Relaxed structures: Co2Se3

Films of Co2Se3 with (0001) faces were cut to different thicknesses. Each has the bulk's composition, and bare surfaces. The in-plane lattice was held at the bulk's, and all atoms relaxed.

Co2Se3 (R-3c), relaxed in LDA (our DFT code):
{"group": "R-3c", "cell": {"a": 5.915, "c": 15.313}, "sites": [["Co", "12c", 0, 0, 0.149], ["Se", "18e", 0, 0.3058, 0.25]]}

Co2Se3 (R-3c), relaxed in r2SCAN (our DFT code):
{"group": "R-3c", "cell": {"a": 6.005, "c": 15.872}, "sites": [["Co", "12c", 0, 0, 0.151], ["Se", "18e", 0, 0.3042, 0.25]]}

The (0001) surface of Co2Se3 (R-3c), 5.2 Å film, spin-polarized, relaxed in PBEsol (VASP):
10
Lattice="5.9691 0 0 -2.9845 5.1694 0 0 0 17.6115" pbc="T T F"
Se 0.736 1.723 7.372
Se -1.86 3.671 7.372
Se 1.124 4.945 7.372
Co 2.985 1.723 7.759
Co 0 0 8.806
Co 0 3.446 8.806
Co 2.985 1.723 9.853
Se -0.736 1.723 10.239
Se 1.86 3.671 10.239
Se -1.124 4.945 10.239

The (0001) surface of Co2Se3 (R-3c), 5.2 Å film, spin-polarized, relaxed in LDA (our DFT code) (doubtful):
10
Lattice="5.9152 0 0 -2.9576 5.1227 0 0 0 17.6115" pbc="T T F"
Se 0.761 1.708 7.397
Se -1.859 3.61 7.397
Se 1.098 4.928 7.397
Co 2.958 1.708 7.804
Co 0 0 8.806
Co 0 3.415 8.806
Co 2.958 1.708 9.807
Se -0.761 1.708 10.214
Se 1.859 3.61 10.214
Se -1.098 4.928 10.214

The (0001) surface of Co2Se3 (R-3c), 5.2 Å film, spin-polarized, relaxed in r2SCAN (our DFT code) (doubtful):
10
Lattice="6.0056 0 0 -3.0028 5.201 0 0 0 17.6115" pbc="T T F"
Se 0.739 1.734 7.345
Se -1.871 3.694 7.345
Se 1.132 4.975 7.345
Co 3.003 1.734 7.732
Co 0 0 8.806
Co 0 3.467 8.806
Co 3.003 1.734 9.88
Se -0.739 1.734 10.267
Se 1.871 3.694 10.267
Se -1.132 4.975 10.267

The (0001) surface of Co2Se3 (R-3c), 7.7 Å film, relaxed in PBEsol (VASP):
15
Lattice="5.9691 0 0 -2.9845 5.1694 0 0 0 20.1888" pbc="T T F"
Se 3.979 0 7.56
Se 0.995 1.723 7.56
Se -1.99 3.446 7.56
Co 0 0 8.797
Co 2.985 1.723 8.797
Co 0 3.446 8.797
Se 1.99 0 10.094
Se -0.995 1.723 10.094
Se 1.99 3.446 10.094
Co 0 0 11.392
Co 2.985 1.723 11.392
Co 0 3.446 11.392
Se 3.979 0 12.629
Se 0.995 1.723 12.629
Se -1.99 3.446 12.629

The (0001) surface of Co2Se3 (R-3c), 7.7 Å film, relaxed in LDA (our DFT code):
15
Lattice="5.9152 0 0 -2.9576 5.1227 0 0 0 20.1888" pbc="T T F"
Se 3.943 0 7.588
Se 0.986 1.708 7.588
Se -1.972 3.415 7.588
Co 0 0 8.819
Co 2.958 1.708 8.819
Co 0 3.415 8.819
Se 1.972 0 10.094
Se -0.986 1.708 10.094
Se 1.972 3.415 10.094
Co 0 0 11.37
Co 2.958 1.708 11.37
Co 0 3.415 11.37
Se 3.943 0 12.601
Se 0.986 1.708 12.601
Se -1.972 3.415 12.601

The (0001) surface of Co2Se3 (R-3c), 7.7 Å film, relaxed in r2SCAN (our DFT code):
15
Lattice="6.0056 0 0 -3.0028 5.201 0 0 0 20.1888" pbc="T T F"
Se 4.004 0 7.443
Se 1.001 1.734 7.443
Se -2.002 3.467 7.443
Co 0 0 8.684
Co 3.003 1.734 8.684
Co 0 3.467 8.684
Se 2.002 0 10.094
Se -1.001 1.734 10.094
Se 2.002 3.467 10.094
Co 0 0 11.504
Co 3.003 1.734 11.504
Co 0 3.467 11.504
Se 4.004 0 12.746
Se 1.001 1.734 12.746
Se -2.002 3.467 12.746

The (0001) surface of Co2Se3 (R-3c), 10.3 Å film, relaxed in PBEsol (VASP):
20
Lattice="5.9691 0 0 -2.9845 5.1694 0 0 0 22.7662" pbc="T T F"
Co 2.985 1.723 6.94
Se 0.873 1.792 7.501
Se -1.869 3.517 7.501
Se 0.996 5.03 7.501
Co 0 0 8.729
Co 0 3.446 8.99
Se -0.936 1.637 10.109
Se 2.035 3.54 10.109
Se -1.098 5.161 10.109
Co 2.985 1.723 11.153
Co 0 0 11.614
Se 3.921 0.086 12.657
Se 1.098 1.731 12.657
Se 3.935 3.353 12.657
Co 0 3.446 13.776
Co 2.985 1.723 14.038
Se -0.996 1.863 15.265
Se 1.869 3.375 15.265
Se -0.873 5.1 15.265
Co 0 0 15.826

The (0001) surface of Co2Se3 (R-3c), 10.3 Å film, relaxed in LDA (our DFT code):
20
Lattice="5.9152 0 0 -2.9576 5.1227 0 0 0 22.7662" pbc="T T F"
Co 2.958 1.708 6.988
Se 0.867 1.774 7.54
Se -1.854 3.485 7.54
Se 0.987 4.986 7.54
Co 0 0 8.761
Co 0 3.415 9.016
Se -0.93 1.625 10.121
Se 2.015 3.505 10.121
Se -1.085 5.115 10.121
Co 2.958 1.708 11.158
Co 0 0 11.609
Se 3.887 0.082 12.645
Se 1.085 1.715 12.645
Se 3.9 3.326 12.645
Co 0 3.415 13.75
Co 2.958 1.708 14.005
Se -0.987 1.844 15.226
Se 1.854 3.346 15.226
Se -0.867 5.056 15.226
Co 0 0 15.778

The (0001) surface of Co2Se3 (R-3c), 10.3 Å film, relaxed in r2SCAN (our DFT code):
20
Lattice="6.0056 0 0 -3.0028 5.201 0 0 0 22.7662" pbc="T T F"
Co 3.003 1.734 6.802
Se 0.888 1.816 7.382
Se -1.874 3.524 7.382
Se 0.986 5.062 7.382
Co 0 0 8.591
Co 0 3.467 8.888
Se -0.915 1.613 10.066
Se 2.064 3.602 10.066
Se -1.148 5.187 10.066
Co 3.003 1.734 11.129
Co 0 0 11.637
Se 3.918 0.121 12.7
Se 1.148 1.747 12.7
Se 3.942 3.333 12.7
Co 0 3.467 13.878
Co 3.003 1.734 14.176
Se -0.986 1.873 15.384
Se 1.874 3.411 15.384
Se -0.888 5.118 15.384
Co 0 0 15.964
